Relaxed structures: P63mc InN(10-10) on Cmc21 Mg2PN3(100)

4 cells of InN(10-10) on 3 of Mg2PN3(100), with [0001] along [010]; the film is strained by −0.7% and −1.5% in the plane and +1.1% along its normal. The learned potential PET-MAD placed the film on the substrate, for up to three pairs of terminations. DFT then relaxed up to 6 Å on each side of the interface, with the rest of the substrate held and the rest of the film rigid, and the same atoms of each slab alone.

The interface (64 In, 48 Mg, 136 N and 24 P atoms), relaxed in r2SCAN+rVV10:
272
Lattice="0 5.6369 0 -14.0598 0 0 0 0 56" pbc="T T F"
Mg -11.679 1.897 6.842
Mg -6.992 1.897 6.842
Mg -2.306 1.897 6.842
Mg -14.022 3.744 6.843
Mg -9.336 3.744 6.843
Mg -4.649 3.744 6.843
N -9.588 1.73 6.946
N -4.902 1.73 6.946
N -0.215 1.73 6.946
N -11.931 3.909 6.947
N -7.245 3.909 6.947
N -2.558 3.909 6.947
N -12.289 0.615 8.336
N -7.603 0.615 8.336
N -2.916 0.615 8.336
P -13.956 0.933 8.312
P -9.27 0.933 8.312
P -4.583 0.933 8.312
P -11.613 4.706 8.314
P -6.926 4.706 8.314
P -2.24 4.706 8.314
N -9.947 5.025 8.337
N -5.26 5.025 8.337
N -0.573 5.025 8.337
N -9.604 1.713 9.702
N -4.918 1.713 9.702
N -0.231 1.713 9.702
N -11.948 3.925 9.702
N -7.262 3.925 9.702
N -2.575 3.925 9.702
Mg -11.725 1.876 9.93
Mg -7.039 1.876 9.93
Mg -2.352 1.876 9.93
Mg -9.382 3.761 9.928
Mg -4.696 3.761 9.928
Mg -0.009 3.761 9.928
Mg -9.38 0.936 11.604
Mg -4.694 0.936 11.604
Mg -0.007 0.936 11.604
Mg -11.724 4.701 11.604
Mg -7.037 4.701 11.604
Mg -2.35 4.701 11.604
N -11.953 1.11 11.826
N -7.266 1.11 11.826
N -2.58 1.11 11.826
N -9.61 4.527 11.826
N -4.923 4.527 11.826
N -0.237 4.527 11.826
P -11.616 1.905 13.189
P -6.929 1.905 13.189
P -2.243 1.905 13.189
N -9.953 2.199 13.189
N -5.267 2.199 13.189
N -0.58 2.199 13.189
N -12.296 3.438 13.189
N -7.61 3.438 13.189
N -2.923 3.438 13.189
P -13.959 3.732 13.189
P -9.273 3.732 13.189
P -4.586 3.732 13.189
N -11.953 1.11 14.552
N -7.266 1.11 14.552
N -2.58 1.11 14.552
N -9.61 4.527 14.552
N -4.923 4.527 14.552
N -0.237 4.527 14.552
Mg -9.38 0.936 14.774
Mg -4.694 0.936 14.774
Mg -0.007 0.936 14.774
Mg -11.724 4.701 14.774
Mg -7.037 4.701 14.774
Mg -2.35 4.701 14.774
Mg -11.724 1.882 16.453
Mg -7.037 1.882 16.453
Mg -2.35 1.882 16.453
Mg -9.38 3.755 16.453
Mg -4.694 3.755 16.453
Mg -0.007 3.755 16.453
N -9.61 1.709 16.676
N -4.923 1.709 16.676
N -0.237 1.709 16.676
N -11.953 3.928 16.676
N -7.266 3.928 16.676
N -2.58 3.928 16.676
N -12.296 0.62 18.039
N -7.61 0.62 18.039
N -2.923 0.62 18.039
P -13.959 0.913 18.039
P -9.273 0.913 18.039
P -4.586 0.913 18.039
P -11.616 4.724 18.039
P -6.929 4.724 18.039
P -2.243 4.724 18.039
N -9.953 5.017 18.039
N -5.267 5.017 18.039
N -0.58 5.017 18.039
N -9.61 1.709 19.401
N -4.923 1.709 19.401
N -0.237 1.709 19.401
N -11.953 3.928 19.401
N -7.266 3.928 19.401
N -2.58 3.928 19.401
Mg -11.76 1.876 19.599
Mg -7.009 1.891 19.568
Mg -2.322 1.898 19.567
Mg -9.413 3.748 19.645
Mg -4.652 3.746 19.644
Mg -0.061 3.755 19.679
Mg -9.287 0.843 21.203
Mg -4.592 0.934 21.311
Mg -11.823 4.666 21.331
Mg -6.89 4.668 21.255
Mg -0.165 0.922 21.361
N -7.22 1.019 21.369
N -12.099 1.065 21.418
N -2.446 1.223 21.449
Mg -2.454 4.661 21.491
N -9.738 4.535 21.579
N -0.312 4.406 21.748
N -4.801 4.501 21.665
N -9.942 2.095 22.695
N -7.633 3.35 22.661
P -11.582 1.742 22.767
P -6.962 1.803 22.751
N -5.313 2.111 22.835
P -9.269 3.587 22.776
P -2.335 1.812 22.975
N -12.292 3.266 22.957
P -4.633 3.608 23.042
P -13.951 3.553 23.071
N -0.623 2.039 23.208
N -2.953 3.391 23.206
N -3.027 0.816 23.954
N -7.397 1.001 24.048
N -11.679 0.829 24.067
N -9.471 4.262 24.303
Mg -7.298 4.655 24.255
Mg -9.468 0.852 24.407
N -5.268 4.272 24.411
Mg -11.53 4.528 24.371
Mg -5.019 0.729 24.494
N -0.033 4.357 24.54
Mg -13.63 0.786 24.638
Mg -2.149 4.926 24.728
In -5.699 3.195 26.323
In -9.374 3.307 26.34
N -9.395 1.193 26.438
N -5.665 1.084 26.458
In -13.158 3.244 26.464
N -2.256 0.714 26.587
N -13.094 1.139 26.584
In -2.359 2.758 26.834
N -11.251 4.005 27.22
In -7.553 0.55 27.308
N -7.536 3.986 27.254
In -11.193 0.566 27.353
In -4.089 0.277 27.591
N -4.056 3.777 27.552
In -0.569 0.291 27.748
N -0.712 3.796 27.679
N -7.612 1.117 29.435
In -11.132 3.285 29.393
In -7.624 3.285 29.384
N -11.131 1.122 29.466
N -4.111 1.028 29.61
In -4.152 3.168 29.617
N -0.583 1.038 29.733
In -0.574 3.165 29.706
In -9.363 0.469 30.516
N -9.379 3.925 30.497
In -12.808 0.422 30.602
In -5.922 0.427 30.571
In -2.377 0.365 30.636
N -12.828 3.904 30.571
N -5.921 3.902 30.562
N -2.381 3.863 30.605
N -12.894 1.087 32.623
N -9.379 1.087 32.623
N -5.864 1.087 32.623
N -2.349 1.087 32.623
In -12.894 3.243 32.627
In -9.379 3.243 32.627
In -5.864 3.243 32.627
In -2.349 3.243 32.627
In -11.137 0.425 33.673
In -7.622 0.425 33.673
In -4.107 0.425 33.673
In -0.592 0.425 33.673
N -11.137 3.906 33.676
N -7.622 3.906 33.676
N -4.107 3.906 33.676
N -0.592 3.906 33.676
N -11.137 1.087 35.722
N -7.622 1.087 35.722
N -4.107 1.087 35.722
N -0.592 1.087 35.722
In -11.137 3.243 35.726
In -7.622 3.243 35.726
In -4.107 3.243 35.726
In -0.592 3.243 35.726
In -12.895 0.425 36.771
In -9.38 0.425 36.771
In -5.865 0.425 36.771
In -2.35 0.425 36.771
N -12.894 3.906 36.775
N -9.379 3.906 36.775
N -5.864 3.906 36.775
N -2.349 3.906 36.775
N -12.894 1.087 38.821
N -9.379 1.087 38.821
N -5.864 1.087 38.821
N -2.349 1.087 38.821
In -12.894 3.243 38.825
In -9.379 3.243 38.825
In -5.864 3.243 38.825
In -2.349 3.243 38.825
In -11.137 0.425 39.87
In -7.622 0.425 39.87
In -4.107 0.425 39.87
In -0.592 0.425 39.87
N -11.137 3.906 39.874
N -7.622 3.906 39.874
N -4.107 3.906 39.874
N -0.592 3.906 39.874
N -11.137 1.087 41.92
N -7.622 1.087 41.92
N -4.107 1.087 41.92
N -0.592 1.087 41.92
In -11.137 3.243 41.924
In -7.622 3.243 41.924
In -4.107 3.243 41.924
In -0.592 3.243 41.924
In -12.895 0.425 42.969
In -9.38 0.425 42.969
In -5.865 0.425 42.969
In -2.35 0.425 42.969
N -12.894 3.906 42.973
N -9.379 3.906 42.973
N -5.864 3.906 42.973
N -2.349 3.906 42.973
N -12.896 1.097 45.016
N -9.381 1.097 45.016
N -5.866 1.097 45.016
N -2.351 1.097 45.016
In -12.895 3.257 45.033
In -9.38 3.257 45.033
In -5.865 3.257 45.033
In -2.35 3.257 45.033
In -11.138 0.405 46.006
In -7.623 0.405 46.006
In -4.108 0.405 46.006
In -0.593 0.405 46.006
N -11.138 3.897 46.08
N -7.623 3.897 46.08
N -4.108 3.897 46.08
N -0.593 3.897 46.08
N -11.139 1.105 48.104
N -7.624 1.105 48.104
N -4.109 1.105 48.104
N -0.594 1.105 48.104
In -11.137 3.248 48.197
In -7.622 3.248 48.197
In -4.107 3.248 48.197
In -0.592 3.248 48.197
In -12.896 0.238 48.872
In -9.381 0.238 48.872
In -5.866 0.238 48.872
In -2.351 0.238 48.872
N -12.896 3.865 49.176
N -9.381 3.865 49.176
N -5.866 3.865 49.176
N -2.351 3.865 49.176

The strained slab of P63mc InN(10-10) alone (64 In and 64 N atoms), relaxed in r2SCAN+rVV10:
128
Lattice="0 5.6369 0 -14.0598 0 0 0 0 35.84" pbc="T T F"
N -12.896 1.064 6.543
N -9.381 1.064 6.543
N -5.866 1.064 6.543
N -2.352 1.064 6.543
In -12.897 3.084 6.82
In -9.382 3.084 6.821
In -5.867 3.084 6.821
In -2.352 3.084 6.821
In -11.139 0.45 7.521
In -7.624 0.449 7.521
In -4.109 0.449 7.521
In -0.594 0.449 7.521
N -11.139 3.944 7.617
N -7.624 3.944 7.617
N -4.109 3.944 7.617
N -0.595 3.944 7.617
N -11.139 1.097 9.642
N -7.624 1.097 9.642
N -4.109 1.097 9.642
N -0.594 1.097 9.642
In -11.139 3.243 9.702
In -7.624 3.243 9.702
In -4.109 3.243 9.702
In -0.595 3.243 9.702
In -12.897 0.456 10.683
In -9.382 0.456 10.683
In -5.867 0.456 10.683
In -2.352 0.456 10.683
N -12.897 3.933 10.704
N -9.382 3.933 10.704
N -5.867 3.933 10.704
N -2.352 3.933 10.704
N -12.896 1.105 12.745
N -9.381 1.105 12.745
N -5.866 1.105 12.745
N -2.351 1.105 12.745
In -12.896 3.261 12.749
In -9.381 3.261 12.749
In -5.866 3.261 12.749
In -2.351 3.261 12.749
In -11.139 0.443 13.794
In -7.624 0.443 13.794
In -4.109 0.443 13.794
In -0.594 0.443 13.794
N -11.139 3.924 13.798
N -7.624 3.924 13.798
N -4.109 3.924 13.798
N -0.594 3.924 13.798
N -11.139 1.105 15.844
N -7.624 1.105 15.844
N -4.109 1.105 15.844
N -0.594 1.105 15.844
In -11.139 3.261 15.848
In -7.624 3.261 15.848
In -4.109 3.261 15.848
In -0.594 3.261 15.848
In -12.896 0.443 16.893
In -9.381 0.443 16.893
In -5.866 0.443 16.893
In -2.351 0.443 16.893
N -12.896 3.924 16.897
N -9.381 3.924 16.897
N -5.866 3.924 16.897
N -2.351 3.924 16.897
N -12.896 1.105 18.943
N -9.381 1.105 18.943
N -5.866 1.105 18.943
N -2.351 1.105 18.943
In -12.896 3.261 18.947
In -9.381 3.261 18.947
In -5.866 3.261 18.947
In -2.351 3.261 18.947
In -11.139 0.443 19.992
In -7.624 0.443 19.992
In -4.109 0.443 19.992
In -0.594 0.443 19.992
N -11.139 3.924 19.996
N -7.624 3.924 19.996
N -4.109 3.924 19.996
N -0.594 3.924 19.996
N -11.139 1.105 22.042
N -7.624 1.105 22.042
N -4.109 1.105 22.042
N -0.594 1.105 22.042
In -11.139 3.261 22.046
In -7.624 3.261 22.046
In -4.109 3.261 22.046
In -0.594 3.261 22.046
In -12.896 0.443 23.091
In -9.381 0.443 23.091
In -5.866 0.443 23.091
In -2.351 0.443 23.091
N -12.896 3.924 23.095
N -9.381 3.924 23.095
N -5.866 3.924 23.095
N -2.351 3.924 23.095
N -12.898 1.116 25.138
N -9.383 1.116 25.138
N -5.868 1.116 25.138
N -2.353 1.116 25.138
In -12.897 3.276 25.154
In -9.382 3.276 25.154
In -5.867 3.276 25.154
In -2.352 3.276 25.154
In -11.14 0.424 26.128
In -7.625 0.424 26.128
In -4.11 0.424 26.128
In -0.595 0.424 26.128
N -11.139 3.915 26.201
N -7.625 3.915 26.201
N -4.109 3.915 26.201
N -0.595 3.915 26.201
N -11.14 1.124 28.226
N -7.625 1.124 28.226
N -4.11 1.124 28.226
N -0.595 1.124 28.226
In -11.139 3.267 28.319
In -7.624 3.267 28.319
In -4.109 3.267 28.319
In -0.594 3.267 28.319
In -12.898 0.257 28.994
In -9.383 0.257 28.994
In -5.868 0.257 28.994
In -2.353 0.257 28.994
N -12.898 3.884 29.298
N -9.383 3.884 29.298
N -5.868 3.884 29.298
N -2.353 3.884 29.298
